Relaxed structures: amorphous Fe59B20Y14Ga7

A learned potential made each cell by melting and quenching, and DFT then relaxed it at 0 K.

A cell of the glass, with its volume free (B19Fe58Ga7Y14), relaxed in r2SCAN:
98
Lattice="10.9609 0 0 0 10.9609 0 0 0 10.9609" pbc="T T T"
Fe 9.647 1.036 0.039
B 7.581 0.23 0.123
Fe 10.751 7.29 0.218
Fe 2.328 7.471 0.412
Fe 1.167 1.519 0.465
Fe 2.342 10.125 0.473
B 4.569 10.443 0.584
B 4.047 8.807 0.945
Fe 10.953 9.895 0.886
Fe 5.167 3.106 1.022
Fe 3.487 1.217 1.34
B 8.048 1.377 1.299
Fe 3.86 5.24 1.371
Ga 6.185 5.733 1.491
Fe 6.15 0.677 1.739
Y 1.086 4.924 1.713
Y 6.644 8.835 1.686
B 10.823 0.792 1.816
Fe 9.657 2.555 1.955
Ga 9.471 8.407 2.15
B 2.672 8.824 2.067
Y 8.926 5.437 2.217
Fe 0.906 7.96 2.415
Fe 7.207 2.811 2.462
Fe 3.266 3.263 2.489
Fe 4.002 7.333 2.464
Fe 4.154 10.115 2.618
Fe 1.344 10.427 2.734
Fe 4.946 1.738 3.411
Ga 5.372 4.272 3.545
Y 9.23 0.231 3.706
Y 1.07 2.084 3.77
B 8.732 3.14 3.775
Fe 10.921 6.636 4.104
Fe 2.524 8.653 4.145
B 0.219 8.975 4.18
Fe 10.395 4.286 4.398
Ga 3.361 0.328 4.58
Y 2.476 5.574 4.655
Fe 6.827 2.532 4.804
Y 5.537 6.929 4.888
Y 8.665 7.892 4.949
Fe 3.69 3.052 5.039
Y 6.164 10.442 5.044
Fe 7.859 4.747 5.1
Fe 1.267 10.462 5.208
Fe 9.159 2.695 5.746
B 10.469 9.69 5.68
Fe 0.856 7.905 5.908
Fe 5.573 4.065 6.306
Fe 10.727 1 6.361
Fe 4.662 1.521 6.443
Fe 9.935 5.548 6.369
Ga 0.733 3.451 6.46
Fe 2.185 1.331 6.556
Fe 8.877 10.537 6.763
Fe 7.188 1.42 6.867
Y 3.342 9.164 6.891
Fe 4.02 5.704 7.23
Fe 6.972 5.954 7.153
Fe 10.013 8.44 7.349
Fe 1.329 5.783 7.447
Fe 7.27 8.539 7.414
Fe 3.334 3.439 7.539
Fe 7.821 3.641 7.6
B 9.177 1.811 7.658
B 8.66 7.032 7.653
Fe 0.69 10.106 7.668
B 1.05 7.821 7.94
B 7.241 10.457 7.89
Fe 5.383 0.012 8.1
B 8.704 5.419 8.162
Ga 5.316 7.497 8.414
Fe 10.139 4.073 8.483
Ga 5.586 2.621 8.565
Fe 0.01 1.26 8.735
Fe 10.376 6.605 8.805
Fe 1.399 3.238 8.946
B 2.744 4.902 8.917
Fe 2.857 7.064 8.932
Fe 7.734 1.087 9.142
Y 2.956 0.844 9.22
B 9.4 2.289 9.321
Fe 4.852 4.989 9.412
Y 9.266 9.61 9.632
Fe 1.213 8.753 9.694
Fe 4.044 9.169 9.841
Fe 6.388 9.712 9.805
Fe 1.047 5.476 10.01
Y 7.68 6.842 10.106
B 0.634 10.802 10.064
Fe 5.622 0.962 10.478
B 3.081 5.652 10.507
Y 7.68 3.599 10.603
B 9.974 5.353 10.577
Fe 10.642 3.362 10.73
Fe 3.12 3.457 10.676
Fe 4.699 7.06 10.867

A cell of the glass, with its volume free (B21Fe60Ga7Y14), relaxed in r2SCAN:
102
Lattice="11.0499 0 0 0 11.0499 0 0 0 11.0499" pbc="T T T"
B 6.57 1.645 0.135
Fe 2.437 3.386 0.133
B 2.781 1.323 0.321
B 1.524 0.086 0.47
B 6.967 5.743 0.633
B 0.985 9.426 0.555
Fe 4.595 2.525 0.681
Fe 4.938 4.963 0.722
Fe 5.543 7.541 0.686
Fe 10.535 10.933 0.768
Fe 6.934 3.578 0.871
Fe 9.047 2.045 0.997
Fe 3.062 8.631 1.093
Fe 8.412 7.259 1.21
Ga 0.132 3.878 1.323
B 5.277 9.663 1.31
Y 0.322 6.85 1.603
Fe 0.97 1.632 1.71
Fe 3.345 10.91 1.711
Fe 2.703 4.527 2.107
Fe 8.986 4.989 2.083
Fe 9.497 9.18 2.168
Ga 3.776 6.594 2.44
Fe 7.054 8.878 2.532
Fe 1.081 10.127 2.5
Fe 3.09 2.261 2.659
Fe 5.098 3.556 2.843
Fe 9.561 0.474 2.86
Y 6.078 0.677 2.882
Fe 7.78 3.094 2.977
Fe 4.654 8.78 3.024
Y 6.5 6.005 3.192
B 2.797 9.473 3.274
Fe 9.958 2.705 3.475
Fe 8.816 7.596 3.897
Fe 3.217 0.285 4.028
Ga 0.825 1.104 4.021
B 8.416 1.422 4.31
Ga 10.564 9.377 4.357
Fe 8.245 10.19 4.379
Y 1.783 7.422 4.497
Y 1.041 3.963 4.574
Fe 3.797 4.65 4.551
Ga 9.068 4.998 4.582
Ga 6.342 8.63 4.875
Fe 3.955 2.178 5.138
Fe 3.929 9.423 5.203
Y 6.422 3.175 5.331
Fe 4.547 6.841 5.478
Fe 1.519 10.264 5.459
Fe 10.024 0.526 5.643
B 7.642 0.813 5.666
Fe 5.593 0.2 6.012
Fe 8.948 2.742 6.034
B 3.437 0.311 6.092
Fe 1.851 1.589 6.292
B 3.011 3.506 6.34
Fe 2.686 5.602 6.507
Y 7.223 6.377 6.839
Fe 2.802 8.206 6.978
Fe 10.946 2.448 7.085
Fe 5.238 8.517 7.11
B 4.188 10.239 7.141
Fe 4.833 4.364 7.205
B 0.471 0.36 7.312
Y 10.857 8.684 7.322
Y 7.733 9.766 7.304
Y 10.44 5.251 7.353
Fe 7.026 1.46 7.692
Fe 2.264 10.521 7.721
Fe 7.306 3.813 8.029
Fe 1.804 3.907 7.952
Fe 9.645 0.591 8.105
B 9.077 2.684 8.135
Fe 4.425 6.456 8.051
Y 3.864 1.724 8.404
Fe 1.824 6.623 8.502
B 1.931 8.897 8.778
Fe 5.287 10.328 8.826
Fe 8.731 7.645 9.213
B 9.498 9.801 9.235
Fe 6.138 8.037 9.261
Fe 3.754 8.24 9.422
Ga 3.708 4.535 9.495
B 10.819 6.828 9.547
B 6.262 0.986 9.587
Fe 0.473 10.311 9.611
Fe 5.922 3.142 9.735
Fe 6.074 5.554 9.658
Fe 8.176 1.851 9.789
Y 0.43 2.066 9.802
B 9.577 0.288 10.084
Fe 1.023 5.16 10.166
Fe 2.881 10.332 10.208
Y 9.015 4.831 10.269
Fe 1.343 7.937 10.332
B 7.339 6.99 10.548
B 4.896 9.344 10.69
Fe 10.162 8.581 10.77
Fe 4.934 0.335 11.048
Fe 3.102 6.392 11.012
Y 7.544 10.019 10.992

A cell of the glass, with its volume free (B19Fe58Ga7Y14), relaxed in r2SCAN:
98
Lattice="10.9797 0 0 0 10.9797 0 0 0 10.9797" pbc="T T T"
B 8.718 1.353 0.029
Fe 8.891 10.122 0.145
Fe 6.941 6.62 0.162
Fe 0.265 10.035 0.336
Fe 3.714 3.628 0.358
Fe 4.2 10.125 0.382
Y 1.04 4.681 0.498
Fe 5.046 1.497 0.594
Fe 4.042 6.012 0.842
Fe 5.931 4.11 0.857
Y 10.139 7.604 0.996
Ga 5.22 8.085 1.166
Y 8.64 4.52 1.443
B 8.295 0.403 1.493
Fe 7.217 2.052 1.737
Fe 2.011 10.89 1.685
Fe 6.457 10.428 1.764
Y 10.496 1.49 1.962
Fe 7.484 8.215 2.084
B 4.347 4.435 2.21
Y 2.438 8.246 2.318
B 0.3 9.952 2.302
Ga 4.174 0.188 2.641
Fe 5.19 2.603 2.711
Fe 5.82 6.018 2.739
Fe 9.333 9.971 2.731
Y 2.431 2.572 3.15
B 7.866 0.518 3.15
Fe 2.821 5.524 3.168
Fe 0.178 5.715 3.187
Fe 5.182 9.053 3.437
Fe 8.332 6.512 3.517
Fe 10.235 3.626 3.934
Fe 10.183 7.932 3.948
B 6.581 7.578 4.079
Fe 7.461 9.494 4.134
Fe 4.587 4.299 4.252
Fe 6.044 0.475 4.434
Fe 4.258 7.057 4.412
Y 7.438 2.975 4.538
B 4.747 2.275 4.703
Fe 1.51 7.009 4.729
Fe 9.034 0.712 4.838
B 9.351 9.667 4.822
Y 1.014 10.035 4.763
Fe 3.827 10.569 5.042
Fe 9.655 5.517 5.198
Ga 0.338 1.798 5.285
Fe 8.415 7.803 5.705
Y 1.267 4.512 5.826
Y 6.66 5.591 5.901
B 4.698 1.26 6.056
Fe 3.804 5.504 6.109
B 9.951 9.123 6.293
Fe 2.721 1.664 6.395
Y 5.683 8.635 6.431
Fe 10.831 7.203 6.534
Fe 8.051 10.265 6.513
Fe 9.672 3.198 6.567
Fe 4.88 3.326 6.556
B 8.488 1.37 6.849
Fe 6.454 0.939 6.982
Fe 10.286 0.13 7.098
B 0.35 9.182 7.231
Y 2.643 7.689 7.383
Fe 1.726 10.794 7.514
Fe 4.191 10.775 7.468
Fe 9.179 5.363 7.576
B 4.546 1.71 7.85
Fe 0.676 2.146 7.841
Ga 7.313 3.211 7.769
B 9.643 1.785 8.099
Ga 2.842 3.581 8.06
Fe 4.903 5.42 8.169
B 6.641 10.202 8.223
Ga 7.017 6.829 8.505
Fe 0.246 4.4 8.551
Y 9.132 8.669 8.719
B 5.26 9.447 8.926
Fe 8.064 0.608 8.959
Fe 0.957 9.325 9.214
Fe 3.327 9.529 9.21
Fe 4.993 3.145 9.317
Ga 0.505 6.739 9.27
Fe 5.472 0.568 9.442
Fe 7.125 4.747 9.642
Fe 2.965 5.425 9.573
Fe 10.45 0.655 9.674
Fe 9.453 3.078 9.694
Fe 4.848 7.422 9.711
Fe 9.329 5.603 9.887
Y 2.435 1.258 9.997
B 5.089 5.199 10.237
Fe 7.099 2.506 10.304
Fe 6.719 9.344 10.382
Fe 2.547 7.602 10.542
B 2.198 9.71 10.931
B 7.094 0.496 10.977

A cell of the glass, with its volume free (B21Fe60Ga7Y14), relaxed in r2SCAN:
102
Lattice="11.0765 0 0 0 11.0765 0 0 0 11.0765" pbc="T T T"
Fe 9.109 0.071 0.049
Fe 5.622 2.42 0.012
Ga 8.398 2.606 0.145
Fe 6.606 9.73 0.342
Y 10.958 6.787 0.718
Fe 2 9.277 0.738
Fe 6.375 4.562 0.965
Ga 4.417 6.192 0.974
Fe 8.518 8.546 0.967
Fe 1.397 0.62 1.108
B 0.795 2.645 1.23
Fe 4.632 8.606 1.334
Fe 10.778 9.779 1.442
Fe 7.111 0.831 1.473
Fe 10.182 3.875 1.49
Fe 4.177 1.413 1.582
Fe 3.928 3.877 1.643
Fe 6.64 7.095 1.682
B 5.262 10.605 1.663
Fe 10.202 1.367 1.788
Fe 1.489 4.468 1.948
Fe 8.521 5.525 2.065
Fe 2.279 2.17 2.736
Fe 5.841 2.75 2.781
Fe 8.254 2.759 2.78
Y 2.376 7.233 2.826
Ga 8.876 10.632 2.837
B 5.639 0.618 2.897
B 6.931 4.498 3.05
B 5.06 7.222 3.073
Fe 10.769 5.412 3.265
Y 3.146 10.495 3.315
Fe 4.814 5.194 3.467
Fe 0.32 10.859 3.548
Y 6.37 9.34 3.623
B 4.108 3.066 3.79
Y 9.586 7.844 3.941
Fe 2.536 4.274 4.02
Fe 6.85 6.381 4.125
Y 0.09 2.878 4.164
Fe 8.71 4.644 4.211
Fe 7.311 1.016 4.276
Fe 4.908 1.306 4.655
B 3.207 5.931 4.824
Fe 1.162 8.683 5.04
Fe 9.631 0.923 5.119
Fe 1.06 5.903 5.076
Fe 4.697 7.273 5.251
Fe 2.924 2.355 5.432
Y 6.292 3.683 5.492
B 10.779 10.231 5.488
B 10.328 5.096 5.637
Fe 1.375 0.43 5.731
Fe 8.485 10.018 5.707
Fe 3.315 9.379 5.902
B 3.552 0.45 6.015
Fe 7.064 7.993 5.977
Fe 8.451 5.926 6.14
Fe 9.214 3.318 6.238
B 10.387 8.829 6.247
Fe 3.712 4.696 6.295
Fe 2.473 7.053 6.45
B 8.999 7.981 6.546
Ga 7.783 1.442 6.842
Fe 6.279 6.117 6.961
Fe 10.968 6.927 7.057
Y 5.775 10.374 7.102
B 4.372 6.516 7.293
Fe 1.09 9.125 7.308
Y 1.068 3.723 7.386
B 7.952 8.988 7.555
Fe 2.65 10.8 7.746
Fe 9.703 5.006 7.858
Fe 3.57 8.397 8.038
Y 10.041 10.868 8.043
Y 4.23 2.326 8.112
B 4.881 4.965 8.062
Fe 8.284 7.096 8.288
B 1.708 7.4 8.465
Fe 9.532 2.533 8.61
Fe 3.023 5.767 8.62
Y 7.155 3.98 8.85
Ga 1.58 1.33 9.193
B 9.933 6.457 9.338
B 2.019 9.118 9.25
Fe 0.773 5.701 9.403
Fe 0.089 8.218 9.373
Fe 7.977 9.418 9.517
Ga 7.014 0.681 9.642
Y 5.714 7.388 9.623
B 9.19 7.873 10.054
Fe 4.587 4.419 10.162
Fe 9.887 4.418 10.166
Fe 0.661 10.375 10.249
Fe 2.789 7.5 10.405
Y 3.986 10.668 10.356
Fe 10.846 2.104 10.546
B 9.923 9.326 10.583
Ga 8.081 6.115 10.837
Fe 2.545 2.707 11.041
B 0.686 4.062 11.048
Fe 2.465 5.157 10.955
